Relaxed point defects in Ga4GeSb2Te (I-42m)

Each is one defect in a periodic cell, named by the atoms that it adds and removes. Nearby atoms may have rearranged, and its site needn't be the most stable one. Unless it was free, the lattice is the bulk crystal's, which may come from another functional.

One Te vacancy (Ga24Ge6Sb12Te5, charge +2), relaxed in r2SCAN:
47
Lattice="3.0259 -9.0776 -6.0509 3.0259 9.0776 -6.0509 9.0776 -3.0259 6.0509" pbc="T T T"
Sb 6.026 -3.041 -9.096
Ga 7.925 -1.872 -7.755
Ga 4.16 1.864 -7.762
Ga 4.424 -4.448 -7.522
Te 6.056 -6.07 -6.054
Te 12.099 -0.019 -6.059
Ge 9.079 -3.059 -6.014
Ge 3.01 3.049 -6.014
Ga 4.393 -7.72 -4.603
Ga 7.678 -4.452 -4.569
Ga 13.758 -4.402 -4.599
Ga 10.462 -1.625 -4.606
Ga 4.443 4.435 -4.602
Ga 4.157 -1.887 -4.359
Ga 7.944 1.881 -4.361
Sb 12.079 -3.066 -3.057
Sb 6.062 -9.051 -3.045
Sb 3.052 -6.063 -3.04
Sb 9.081 -6.063 -3.028
Sb 6.074 -3.039 -3.017
Sb 3.021 0.025 -3.016
Sb 9.093 -0.027 -3.01
Sb 6.026 3.03 -3.017
Ga 10.723 -10.721 -1.495
Ga 7.459 -7.448 -1.47
Ga 4.647 -4.655 -1.458
Ga 10.686 -4.663 -1.468
Ga 1.371 -1.383 -1.479
Ga 7.419 -1.368 -1.46
Ga 4.691 1.361 -1.455
Ga 10.724 1.408 -1.478
Ga 7.448 4.663 -1.481
Ge 12.071 -6.094 -0.052
Ge 6.1 -6.014 -0.043
Te 3.034 -3.008 -0.007
Te 9.087 -3.018 -0.006
Ge 6.075 0.012 0.02
Te 9.079 3.025 -0.007
Ga 10.695 -7.454 1.48
Ga 7.451 -4.644 1.489
Ga 4.69 -1.382 1.478
Ga 10.704 -1.391 1.471
Ga 7.457 1.393 1.488
Sb 9.083 -6.048 3.013
Sb 6.053 -3.024 3.024
Sb 9.086 -0.007 3.018
Ge 9.065 -3.026 6.023

One Te vacancy (Ga24Ge6Sb12Te5, charge -2), loosely relaxed in r2SCAN:
47
Lattice="3.0259 -9.0776 -6.0509 3.0259 9.0776 -6.0509 9.0776 -3.0259 6.0509" pbc="T T T"
Ge 6.06 0.006 -12.072
Sb 9.08 -0.005 -9.031
Sb 6.223 -2.847 -8.818
Sb 5.965 2.824 -8.83
Ga 4.418 -4.337 -7.537
Ga 7.666 -1.07 -6.967
Ga 4.506 1.137 -6.931
Te 6.036 -6.067 -6.076
Ge 9.07 -2.994 -6.073
Te 6.044 6.049 -6.055
Ge 3.055 -3.037 -5.968
Te 12.081 0.001 -6
Ge 3.063 3.008 -5.964
Ga 4.501 -1.132 -5.155
Ga 7.64 1.191 -5.198
Ga 7.649 -4.357 -4.611
Ga 4.392 -7.685 -4.494
Ga 13.826 -4.438 -4.475
Ga 10.488 -1.738 -4.477
Ga 4.403 4.44 -4.448
Sb 5.93 -2.831 -3.292
Sb 6.136 2.819 -3.254
Sb 9.071 -6.026 -3.109
Sb 3.01 -0.045 -3.12
Sb 9.054 0.011 -3.108
Sb 12.106 3.004 -3.028
Sb 12.178 -3.075 -2.892
Ga 4.693 -4.601 -1.636
Ga 7.383 -1.391 -1.578
Ga 4.649 1.359 -1.576
Ga 7.362 4.597 -1.618
Ga 7.457 -7.372 -1.544
Ga 10.712 -4.772 -1.472
Ga 1.374 -1.368 -1.485
Ga 10.749 1.305 -1.511
Ga 10.703 -10.712 -1.43
Ge 6.035 -6.021 -0.079
Te 9.056 -3.029 -0.053
Ge 6.023 -0.007 -0.05
Te 9.112 3.023 0.007
Ga 7.423 -4.698 1.445
Ga 7.416 1.385 1.421
Ga 4.662 -1.388 1.477
Ga 10.664 -1.349 1.531
Ga 10.78 -7.523 1.598
Sb 6.067 -3.035 3.014
Sb 9.026 0.045 3.054

One Te vacancy (Ga24Ge6Sb12Te5, charge -3, atomic moments summing to 0.6 μB), loosely relaxed in r2SCAN:
47
Lattice="3.0259 -9.0776 -6.0509 3.0259 9.0776 -6.0509 9.0776 -3.0259 6.0509" pbc="T T T"
Ge 6.052 0.001 -12.061
Sb 9.06 -0.061 -9.024
Sb 6.212 -2.89 -8.891
Sb 5.978 2.824 -8.838
Ga 4.418 -4.331 -7.552
Ga 7.44 -1.042 -7.008
Ga 4.599 1.058 -6.922
Te 6.031 -6.059 -6.063
Ge 9.031 -2.904 -6.109
Ge 9.028 3.017 -6.088
Ge 3.082 -3.013 -5.965
Te 12.099 0.015 -6.013
Ge 3.125 2.946 -6
Ga 7.477 1.189 -5.153
Ga 4.558 -1.13 -5.113
Ga 7.679 -4.329 -4.633
Ga 4.406 -7.699 -4.486
Ga 13.793 -4.46 -4.492
Ga 10.482 -1.709 -4.491
Ga 4.4 4.401 -4.458
Sb 5.957 -2.842 -3.271
Sb 6.158 2.869 -3.194
Sb 9.054 -6.025 -3.095
Sb 3.023 -0.044 -3.097
Sb 9.058 0.05 -3.126
Sb 12.117 3 -3.025
Sb 12.185 -3.068 -2.896
Ga 4.712 -4.616 -1.618
Ga 7.418 -1.369 -1.587
Ga 4.655 1.388 -1.564
Ga 7.337 4.654 -1.566
Ga 7.408 -7.389 -1.546
Ga 10.72 -4.768 -1.474
Ga 1.377 -1.363 -1.473
Ga 10.785 1.259 -1.514
Ga 10.709 -10.718 -1.438
Ge 6.04 0.001 -0.063
Te 3.028 -3.033 -0.003
Te 9.071 -3.025 -0.044
Te 9.124 3.008 -0.013
Ga 7.42 -4.709 1.437
Ga 7.418 1.393 1.425
Ga 4.678 -1.369 1.468
Ga 10.696 -1.346 1.525
Ga 10.805 -7.506 1.584
Sb 6.064 -3.041 3.015
Sb 9.034 0.039 3.047

One Sb vacancy (Ga24Ge6Sb11Te6, charge +3), relaxed in r2SCAN:
47
Lattice="3.0259 -9.0776 -6.0509 3.0259 9.0776 -6.0509 9.0776 -3.0259 6.0509" pbc="T T T"
Sb 6.076 -3.029 -9.08
Sb 9.061 0.022 -9.029
Ga 4.427 -4.444 -7.589
Ga 7.684 -1.662 -7.522
Ga 4.126 1.395 -7.245
Te 6.085 -6.042 -6.087
Ge 3.12 -3.014 -6.114
Ge 9.082 -3.015 -6.058
Te 12.058 -0.02 -6.082
Te 6.056 -0.022 -6.023
Ge 9.115 2.939 -5.977
Ge 3.017 3.124 -5.999
Te 6.026 6.087 -6.023
Ga 4.663 -7.961 -4.891
Ga 13.773 -4.46 -4.575
Ga 7.736 -4.412 -4.57
Ga 4.375 -1.641 -4.535
Ga 10.419 -1.642 -4.549
Ga 7.673 1.62 -4.511
Ga 4.463 4.412 -4.517
Sb 9.111 -6.054 -3.055
Sb 6.06 -3.035 -3.068
Sb 12.114 -3.047 -3.087
Sb 3.029 0.019 -3.035
Sb 9.056 -0.031 -3.002
Sb 6.081 3.032 -3.001
Sb 12.086 2.997 -2.984
Sb 9.06 6.061 -3.026
Ga 10.712 -10.681 -1.542
Ga 7.447 -7.373 -1.525
Ga 10.711 -4.669 -1.483
Ga 1.391 -1.358 -1.518
Ga 4.707 1.362 -1.501
Ga 10.67 1.356 -1.472
Ga 7.442 4.687 -1.462
Ga 7.417 -1.4 -1.445
Ga 4.948 -4.411 -1.165
Ge 12.009 6.03 -0.069
Te 9.086 -3.043 -0.003
Ge 6.048 0.003 0.001
Te 9.087 3.031 -0.016
Ga 10.451 -7.161 1.154
Ga 7.446 1.385 1.444
Ga 7.44 -4.644 1.503
Ga 4.673 -1.354 1.49
Ga 10.718 -1.392 1.474
Sb 9.079 0.009 2.983

One Sb vacancy (Ga24Ge6Sb11Te6, charge -3), loosely relaxed in r2SCAN:
47
Lattice="3.0259 -9.0776 -6.0509 3.0259 9.0776 -6.0509 9.0776 -3.0259 6.0509" pbc="T T T"
Sb 6.105 -3.05 -9.135
Ga 5.888 3.106 -8.927
Ga 4.506 -4.438 -7.56
Ga 7.822 -1.643 -7.649
Ga 4.508 1.59 -7.636
Te 6.055 -6.081 -6.052
Ge 9.143 -3.05 -6.127
Te 6.084 -0.088 -6.082
Ge 3.078 2.931 -6.118
Ge 3.294 -8.833 -5.762
Ga 7.72 -4.447 -4.703
Ga 13.856 -4.379 -4.673
Ga 4.417 -1.704 -4.583
Ga 10.51 -1.689 -4.609
Ga 7.739 1.599 -4.644
Ga 4.431 4.369 -4.638
Sb 5.804 -8.909 -3.223
Sb 9.06 -6.11 -3.087
Sb 6.085 -3.111 -3.074
Sb 12.133 -3.101 -3.067
Sb 9.108 -0.04 -3.063
Sb 6.082 2.971 -3.086
Sb 3.034 -0.053 -3.018
Ga 7.394 -7.578 -1.571
Ga 4.651 -4.854 -1.615
Ga 10.74 -4.751 -1.552
Ga 7.483 4.628 -1.553
Ga 7.422 -1.426 -1.523
Ga 10.789 1.335 -1.526
Ga 4.663 1.403 -1.485
Ga 10.835 -10.86 -1.414
Ga 1.307 -1.324 -1.362
Te 9.105 -9.118 -0.05
Ge 6.123 -6.101 -0.073
Ge 12.129 -6.105 -0.055
Te 3.062 -3.079 -0.056
Te 9.133 2.975 -0.055
Te 9.111 -3.07 -0.041
Ge 6.042 -0.031 -0.026
Ga 7.467 1.333 1.445
Ga 10.886 -7.606 1.455
Ga 7.46 -4.728 1.459
Ga 10.766 -1.405 1.479
Ga 4.579 -1.326 1.508
Sb 9.186 -6.087 3.003
Sb 6.09 -3.023 2.974
Sb 9.102 -0.034 3.021

One Sb vacancy (Ga24Ge6Sb11Te6, charge +1), relaxed in r2SCAN:
47
Lattice="3.0259 -9.0776 -6.0509 3.0259 9.0776 -6.0509 9.0776 -3.0259 6.0509" pbc="T T T"
Sb 6.082 -2.999 -9.121
Ga 4.447 -4.366 -7.587
Ga 7.723 -1.595 -7.593
Ga 4.135 1.419 -7.304
Te 6.017 -6.029 -6.079
Ge 9.083 -2.991 -6.1
Ge 3.028 -3.131 -6.029
Te 6.046 -0.01 -6.049
Ge 9.151 2.919 -5.971
Ga 3.997 -7.263 -4.567
Ga 7.693 -4.401 -4.646
Ga 13.781 -4.407 -4.627
Ga 4.337 -1.65 -4.591
Ga 10.466 -1.643 -4.599
Ga 7.678 1.61 -4.516
Ga 4.451 4.408 -4.538
Sb 5.833 -8.877 -3.104
Sb 9.058 -6.044 -3.071
Sb 12.082 -3.105 -3.064
Sb 6.049 -3.016 -3.09
Sb 3.021 0.016 -3.033
Sb 9.092 -0.033 -3.012
Sb 6.059 3.02 -3.002
Ga 10.68 -10.734 -1.536
Ga 7.42 -7.45 -1.542
Ga 1.352 -1.363 -1.511
Ga 7.42 -1.387 -1.455
Ga 4.657 1.382 -1.474
Ga 10.735 1.419 -1.526
Ga 7.446 4.695 -1.501
Ga 10.691 -4.76 -1.433
Ga 4.958 -4.437 -1.188
Ge 12.086 -12.035 -0.026
Te 9.097 -9.104 -0.017
Te 3.002 -2.99 0.013
Te 9.085 -3.047 -0.004
Ge 6.041 0.024 0.005
Ge 12.075 0.094 0.032
Te 9.094 3.046 -0.046
Ga 11.174 -7.945 1.529
Ga 7.549 -4.743 1.521
Ga 10.711 -1.38 1.482
Ga 4.596 -1.286 1.488
Ga 7.454 1.402 1.456
Sb 9.319 -6.241 2.977
Sb 6.037 -3.03 2.964
Sb 9.076 0.021 3.006

One Sb vacancy (Ga24Ge6Sb11Te6, charge -1), relaxed in r2SCAN:
47
Lattice="3.0259 -9.0776 -6.0509 3.0259 9.0776 -6.0509 9.0776 -3.0259 6.0509" pbc="T T T"
Sb 6.091 -2.932 -9.049
Ga 4.452 -4.364 -7.577
Ga 7.73 -1.504 -7.495
Ga 4.916 2.21 -7.512
Te 6.06 -6.042 -6.112
Te 6.005 6.046 -6.068
Ge 3.048 -3.081 -6.044
Ge 9.079 -2.965 -6.024
Te 6.061 0.011 -5.973
Ge 9.06 2.929 -6.038
Ge 3.086 3.116 -6.043
Ga 3.964 -7.23 -4.635
Ga 7.639 -4.367 -4.584
Ga 13.763 -4.311 -4.536
Ga 4.432 -1.732 -4.541
Ga 10.538 -1.656 -4.524
Ga 7.752 1.539 -4.498
Ga 4.409 4.483 -4.509
Sb 5.828 -8.843 -3.121
Sb 9.144 -5.99 -3.076
Sb 9.014 6.043 -3.086
Sb 3.03 -0.046 -3.045
Sb 6.077 3.025 -3.034
Sb 5.822 -3.334 -2.932
Sb 12.35 -2.771 -2.91
Sb 9.044 -0.123 -2.927
Ga 10.679 -10.752 -1.57
Ga 7.447 -7.397 -1.555
Ga 10.839 -4.6 -1.483
Ga 7.298 -1.568 -1.453
Ga 1.339 -1.416 -1.51
Ga 4.676 1.362 -1.522
Ga 10.711 1.384 -1.469
Ga 7.403 4.689 -1.455
Ga 4.166 -5.239 -1.428
Te 9.079 -9.101 -0.071
Te 9.09 -3.066 0.028
Ge 6.024 -0.013 -0.009
Te 9.091 3.078 0.01
Ga 10.804 -1.376 1.446
Ga 7.458 1.374 1.445
Ga 11.129 -7.904 1.454
Ga 7.45 -4.767 1.464
Ga 4.542 -1.31 1.459
Sb 9.229 -6.257 2.948
Sb 9.119 -0.001 2.981
Ge 9.047 -2.987 6

One Sb vacancy (Ga24Ge6Sb11Te6, charge +2, atomic moments summing to 0.4 μB), relaxed in r2SCAN:
47
Lattice="3.0259 -9.0776 -6.0509 3.0259 9.0776 -6.0509 9.0776 -3.0259 6.0509" pbc="T T T"
Sb 6.073 -3.009 -9.091
Sb 9.017 0.061 -9.073
Ga 4.429 -4.406 -7.577
Ga 7.704 -1.641 -7.541
Ga 4.149 1.442 -7.305
Te 6.071 -6.041 -6.093
Ge 3.066 -3.068 -6.067
Ge 9.08 -3.011 -6.065
Te 6.055 -0.001 -6.042
Ge 9.115 2.94 -5.992
Te 6.015 6.091 -6.037
Ga 4.465 -7.749 -4.754
Ga 7.717 -4.41 -4.59
Ga 13.764 -4.433 -4.59
Ga 4.367 -1.645 -4.579
Ga 10.447 -1.634 -4.586
Ga 7.683 1.62 -4.515
Ga 4.446 4.418 -4.525
Sb 9.089 -6.052 -3.052
Sb 12.092 -3.062 -3.075
Sb 6.05 -3.024 -3.082
Sb 3.029 0.011 -3.045
Sb 9.078 -0.03 -3.009
Sb 6.07 3.03 -3.007
Ga 10.682 -10.692 -1.538
Ga 7.445 -7.408 -1.518
Ga 10.706 -4.711 -1.451
Ga 7.421 -1.398 -1.457
Ga 1.37 -1.348 -1.519
Ga 4.694 1.357 -1.502
Ga 10.699 1.4 -1.496
Ga 7.435 4.691 -1.475
Ga 4.909 -4.443 -1.216
Ge 12.017 6.059 -0.065
Te 9.063 -9.08 -0.02
Te 9.083 -3.045 -0.004
Ge 6.056 0.01 -0.004
Ge 12.084 0.104 0.037
Te 9.08 3.038 -0.023
Ga 10.778 -7.516 1.448
Ga 7.457 -4.672 1.5
Ga 10.72 -1.385 1.473
Ga 4.656 -1.338 1.47
Ga 7.446 1.388 1.459
Sb 9.135 -6.11 3.016
Sb 6.025 -3.019 2.999
Sb 9.08 0.011 2.999

One Sb vacancy (Ga24Ge6Sb11Te6, charge -2, atomic moments summing to 0.5 μB), loosely relaxed in r2SCAN:
47
Lattice="3.0259 -9.0776 -6.0509 3.0259 9.0776 -6.0509 9.0776 -3.0259 6.0509" pbc="T T T"
Sb 6.114 -3.079 -9.098
Ga 5.863 3.17 -8.883
Ga 7.825 -1.648 -7.639
Ga 4.517 1.618 -7.61
Ga 4.52 -4.461 -7.513
Ge 3.055 -3.07 -6.107
Ge 9.137 -3.04 -6.105
Te 6.108 -0.074 -6.091
Ge 3.055 2.922 -6.095
Ge 3.134 -9.081 -5.96
Te 6.032 -6.135 -6.002
Ga 7.717 -4.461 -4.706
Ga 7.756 1.608 -4.652
Ga 13.804 -4.452 -4.56
Ga 4.441 -1.699 -4.596
Ga 10.532 -1.669 -4.634
Ga 4.431 4.359 -4.638
Sb 5.744 -8.934 -3.282
Sb 9.058 -6.109 -3.087
Sb 6.098 -3.099 -3.08
Sb 9.125 -0.042 -3.074
Sb 6.095 2.983 -3.093
Sb 12.13 -3.063 -3.049
Sb 3.084 -0.045 -3.011
Ga 7.347 -7.56 -1.628
Ga 4.657 -4.817 -1.617
Ga 10.739 -4.743 -1.541
Ga 7.438 -1.42 -1.52
Ga 10.792 1.337 -1.513
Ga 4.684 1.43 -1.458
Ga 7.473 4.653 -1.54
Ga 10.8 -10.721 -1.448
Ga 1.429 -1.416 -1.438
Te 9.113 -9.081 -0.068
Ge 6.11 -6.089 -0.096
Te 3.106 -3.077 -0.039
Te 9.104 -3.069 -0.027
Ge 6.044 -0.044 -0.03
Te 9.124 2.983 -0.043
Ga 7.453 1.334 1.443
Ga 10.908 -7.599 1.456
Ga 7.465 -4.728 1.459
Ga 10.759 -1.418 1.507
Ga 4.583 -1.309 1.524
Sb 9.189 -6.101 2.987
Sb 6.106 -3.011 2.992
Sb 9.109 -0.002 3.023

One Sb vacancy (Ga24Ge6Sb11Te6, charge -4, atomic moments summing to 0.5 μB), loosely relaxed in r2SCAN:
47
Lattice="3.0259 -9.0776 -6.0509 3.0259 9.0776 -6.0509 9.0776 -3.0259 6.0509" pbc="T T T"
Sb 6.079 -3.031 -9.125
Ga 4.602 1.705 -7.725
Ga 7.814 -1.628 -7.642
Ga 4.484 -4.423 -7.528
Ge 9.137 -3.041 -6.12
Te 6.08 -0.085 -6.072
Ge 3.117 2.952 -6.148
Te 6.07 -6.073 -6.047
Ge 3.255 -8.666 -5.612
Ga 7.718 -4.429 -4.681
Ga 7.751 1.603 -4.663
Ga 4.439 4.42 -4.661
Ga 13.835 -4.305 -4.612
Ga 4.42 -1.699 -4.558
Ga 10.521 -1.683 -4.617
Ga 3.137 -6.482 -3.38
Sb 5.818 -8.934 -3.248
Sb 9.047 -6.116 -3.067
Sb 9.107 -0.036 -3.057
Sb 6.097 2.995 -3.103
Sb 6.053 -3.143 -3.045
Sb 12.099 -3.078 -3
Sb 3.028 -0.046 -2.982
Ga 4.52 -5.046 -1.807
Ga 7.346 -7.578 -1.571
Ga 10.716 -4.752 -1.502
Ga 7.399 -1.424 -1.525
Ga 4.674 1.431 -1.485
Ga 10.805 1.366 -1.532
Ga 7.493 4.648 -1.545
Ga 10.819 -10.827 -1.359
Ga 1.264 -1.244 -1.249
Te 9.082 -9.086 -0.059
Ge 6.064 -6.068 -0.125
Te 3.072 -3.07 -0.09
Ge 12.097 -6.117 0.009
Te 9.09 -3.057 -0.014
Ge 6.028 -0.033 -0.017
Te 9.133 3 -0.021
Ga 7.444 -4.771 1.455
Ga 4.578 -1.364 1.518
Ga 10.803 -1.39 1.467
Ga 7.459 1.328 1.461
Ga 10.922 -7.678 1.561
Sb 9.207 -6.046 3.021
Sb 6.128 -3.026 2.99
Sb 9.108 -0.04 3.031

One Ge vacancy (Ga24Ge5Sb12Te6, charge -4), relaxed in r2SCAN:
47
Lattice="3.0259 -9.0776 -6.0509 3.0259 9.0776 -6.0509 9.0776 -3.0259 6.0509" pbc="T T T"
Sb 6.016 -2.94 -9.161
Ga 4.437 -4.387 -7.592
Ga 7.73 -1.667 -7.59
Ga 4.374 1.686 -7.605
Te 6.042 -6.071 -6.067
Ge 3.032 -3.037 -6.057
Ge 9.108 -3.021 -6.072
Te 6.046 -0.001 -6.075
Te 6.052 6.049 -6.044
Ga 3.981 -8.101 -5.028
Ga 14.152 -4.023 -4.975
Ga 7.697 -4.424 -4.616
Ga 10.492 -1.641 -4.56
Ga 7.697 1.647 -4.591
Ga 4.406 4.44 -4.559
Ga 4.358 -1.608 -4.541
Sb 5.946 -9.017 -3.124
Sb 3.076 -6.138 -3.137
Sb 12.191 -3.076 -3.124
Sb 9.073 -6.067 -3.029
Sb 6.036 -3.047 -3.036
Sb 9.068 -0.002 -3.023
Sb 6.055 3.022 -3.033
Sb 2.922 -0.054 -2.937
Ga 7.403 -7.498 -1.489
Ga 4.61 -4.717 -1.489
Ga 10.769 -4.652 -1.522
Ga 7.407 -1.384 -1.466
Ga 4.647 1.367 -1.496
Ga 10.721 1.419 -1.491
Ga 7.493 4.668 -1.497
Ga 11.123 -11.058 -1.066
Ga 0.99 -1.009 -1.019
Te 9.102 -9.084 0.011
Ge 6.072 -6.042 -0.018
Te 9.084 -3.023 0.005
Ge 6.014 -0.016 0.027
Ge 12.104 0.011 -0.006
Te 9.112 3.046 0.024
Ga 10.69 -7.408 1.54
Ga 7.403 -4.684 1.539
Ga 10.748 -1.349 1.532
Ga 7.464 1.354 1.484
Ga 4.652 -1.419 1.562
Sb 9.12 -5.943 3.115
Sb 6.174 -2.956 3.118
Sb 9.035 -0.063 3.094

One Ge vacancy (Ga24Ge5Sb12Te6, charge +2), loosely relaxed in r2SCAN:
47
Lattice="3.0259 -9.0776 -6.0509 3.0259 9.0776 -6.0509 9.0776 -3.0259 6.0509" pbc="T T T"
Sb 6.08 -3.006 -9.134
Sb 9.092 -0.076 -9.091
Sb 5.978 3.036 -9.101
Ga 4.368 -4.355 -7.574
Ga 7.666 -1.652 -7.527
Ga 4.395 1.626 -7.512
Te 6.041 -6.022 -6.111
Ge 9.075 -3.024 -6.075
Te 6.042 0.006 -6.039
Te 12.099 0.003 -6.048
Ge 9.064 3.019 -6.034
Te 6.043 6.041 -6.028
Ga 7.708 -4.387 -4.573
Ga 13.702 -4.415 -4.591
Ga 4.415 -1.661 -4.56
Ga 10.419 -1.606 -4.594
Ga 7.687 1.647 -4.559
Ga 4.425 4.39 -4.586
Ga 4.488 -7.62 -4.539
Sb 12.089 -2.963 -3.075
Sb 9.076 -6.052 -3.046
Sb 6.06 -3.027 -3.027
Sb 3.026 0.006 -2.99
Sb 9.057 0.005 -3.025
Sb 6.047 3.019 -3.02
Sb 12.086 3.034 -2.988
Sb 9.116 6.033 -2.985
Ga 7.404 -7.401 -1.53
Ga 4.695 -4.704 -1.538
Ga 10.725 -4.663 -1.519
Ga 7.452 -1.396 -1.47
Ga 4.675 1.393 -1.471
Ga 10.704 1.364 -1.472
Ga 7.425 4.669 -1.495
Ga 10.766 -10.775 -1.382
Ga 1.363 -1.362 -1.428
Ge 12.105 -6.002 -0.019
Te 9.102 -3.027 -0.013
Ge 6.068 -0.005 -0.018
Ge 12.103 0.001 -0.006
Te 9.071 3.012 -0.012
Ga 10.723 -7.387 1.445
Ga 7.448 -4.678 1.477
Ga 4.719 -1.397 1.465
Ga 10.751 -1.393 1.486
Ga 7.404 1.328 1.527
Sb 9.107 -0.05 3.062

One Ge vacancy (Ga24Ge5Sb12Te6, charge -2), loosely relaxed in r2SCAN:
47
Lattice="3.0259 -9.0776 -6.0509 3.0259 9.0776 -6.0509 9.0776 -3.0259 6.0509" pbc="T T T"
Sb 6.011 -2.937 -9.153
Ga 7.715 -1.662 -7.584
Ga 4.396 1.661 -7.576
Ga 4.458 -4.375 -7.549
Ge 9.115 -3.025 -6.065
Te 6.055 -6.068 -6.036
Ge 3.026 -3.036 -6.033
Te 12.185 -0.076 -6.035
Te 6.041 -0.015 -6.044
Ge 9.084 3.024 -6.042
Ga 4.02 -8.094 -5.019
Ga 14.107 -4.003 -4.986
Ga 7.711 -4.419 -4.613
Ga 10.502 -1.655 -4.564
Ga 7.69 1.634 -4.58
Ga 4.401 4.458 -4.595
Ga 4.37 -1.633 -4.534
Sb 5.963 -9.025 -3.093
Sb 3.084 -6.156 -3.103
Sb 12.188 -3.082 -3.084
Sb 9.087 -6.058 -3.004
Sb 6.046 -3.051 -3.022
Sb 9.081 -0.005 -3.019
Sb 6.048 3.038 -3.035
Sb 2.948 -0.031 -2.936
Ga 7.416 -7.483 -1.505
Ga 4.621 -4.711 -1.503
Ga 10.758 -4.637 -1.483
Ga 7.424 -1.392 -1.471
Ga 4.647 1.403 -1.489
Ga 10.692 1.423 -1.47
Ga 7.478 4.645 -1.487
Ga 0.963 -0.944 -1.198
Te 2.949 -2.953 -0.01
Te 9.078 -3.014 0.022
Ge 6.03 -0.006 0.017
Ge 12.105 0.022 -0.018
Te 9.088 3.026 0.063
Ga 10.723 -7.434 1.538
Ga 7.415 -4.7 1.519
Ga 4.648 -1.391 1.512
Ga 10.763 -1.337 1.526
Ga 7.438 1.346 1.501
Sb 9.099 -5.975 3.117
Sb 6.131 -2.999 3.097
Sb 9.066 -0.052 3.127
Ga 8.059 -2.007 4.815

One Ge vacancy (Ga24Ge5Sb12Te6, charge -3, atomic moments summing to 0.6 μB), relaxed in r2SCAN:
47
Lattice="3.0259 -9.0776 -6.0509 3.0259 9.0776 -6.0509 9.0776 -3.0259 6.0509" pbc="T T T"
Sb 6.011 -2.937 -9.161
Ga 4.445 -4.377 -7.573
Ga 7.721 -1.664 -7.589
Ga 4.38 1.676 -7.597
Te 6.05 -6.066 -6.052
Ge 9.11 -3.021 -6.071
Te 6.043 -0.005 -6.063
Ge 3.031 -3.035 -6.045
Te 6.018 6.08 -6.05
Ga 3.998 -8.093 -5.023
Ga 14.126 -4.01 -4.987
Ga 7.708 -4.42 -4.613
Ga 10.495 -1.648 -4.563
Ga 7.694 1.637 -4.584
Ga 4.398 4.445 -4.578
Ga 4.364 -1.618 -4.536
Sb 5.958 -9.025 -3.112
Sb 3.08 -6.143 -3.119
Sb 12.189 -3.079 -3.109
Sb 9.081 -6.062 -3.012
Sb 6.043 -3.047 -3.03
Sb 9.074 -0.007 -3.02
Sb 6.053 3.032 -3.035
Sb 2.936 -0.046 -2.93
Ga 7.407 -7.492 -1.495
Ga 4.617 -4.712 -1.495
Ga 10.768 -4.643 -1.502
Ga 7.416 -1.389 -1.466
Ga 4.65 1.387 -1.492
Ga 10.707 1.421 -1.484
Ga 7.485 4.657 -1.49
Ga 11.103 -11.074 -1.148
Ga 0.965 -0.972 -1.107
Te 9.127 -9.11 0.017
Ge 6.061 -6.051 -0.004
Te 9.082 -3.023 0.013
Ge 6.026 -0.009 0.022
Ge 12.102 0.015 -0.015
Te 9.099 3.033 0.046
Ga 10.707 -7.414 1.54
Ga 7.408 -4.697 1.528
Ga 4.657 -1.407 1.533
Ga 10.76 -1.348 1.531
Ga 7.451 1.346 1.5
Sb 9.11 -5.959 3.115
Sb 6.154 -2.981 3.108
Sb 9.056 -0.062 3.114

One Ge vacancy (Ga24Ge5Sb12Te6, charge -1, atomic moments summing to 0.6 μB), relaxed in r2SCAN:
47
Lattice="3.0259 -9.0776 -6.0509 3.0259 9.0776 -6.0509 9.0776 -3.0259 6.0509" pbc="T T T"
Sb 5.995 -2.878 -9.266
Ga 4.435 -4.326 -7.612
Ga 7.682 -1.634 -7.632
Ga 4.366 1.638 -7.597
Te 6.076 -5.99 -6.087
Ge 3.043 -2.996 -6.055
Ge 9.111 -2.996 -6.122
Te 6.024 -0.007 -6.059
Ge 9.092 3.033 -6.025
Te 6.085 6.023 -6.007
Ga 13.961 -4.115 -5.155
Ga 4.126 -7.897 -5.147
Ga 7.724 -4.373 -4.632
Ga 10.479 -1.631 -4.593
Ga 7.685 1.635 -4.582
Ga 4.391 4.426 -4.59
Ga 4.363 -1.612 -4.514
Sb 5.926 -9.004 -3.168
Sb 12.2 -3.077 -3.18
Sb 3.055 -6.162 -3.123
Sb 9.093 -6.046 -3.042
Sb 6.046 -3.042 -3.031
Sb 9.064 -0.019 -3.02
Sb 6.027 3.01 -3.028
Sb 2.924 -0.05 -2.865
Sb 9.209 6.076 -2.867
Ga 7.378 -7.43 -1.553
Ga 4.65 -4.742 -1.53
Ga 10.769 -4.643 -1.526
Ga 7.423 -1.407 -1.453
Ga 4.655 1.381 -1.452
Ga 10.703 1.391 -1.483
Ga 7.464 4.625 -1.498
Ga 10.915 -10.944 -0.983
Ga 1.178 -1.185 -0.996
Te 9.097 -9.037 0.031
Te 9.103 -3.032 0.022
Ge 6.031 -0.042 0.043
Ge 12.087 -0.011 -0.003
Te 9.068 2.967 0.049
Ga 10.747 -7.386 1.546
Ga 7.455 -4.682 1.548
Ga 7.435 1.293 1.544
Ga 4.679 -1.414 1.576
Ga 10.747 -1.382 1.565
Sb 9.145 -5.95 3.175
Sb 9.063 -0.118 3.192
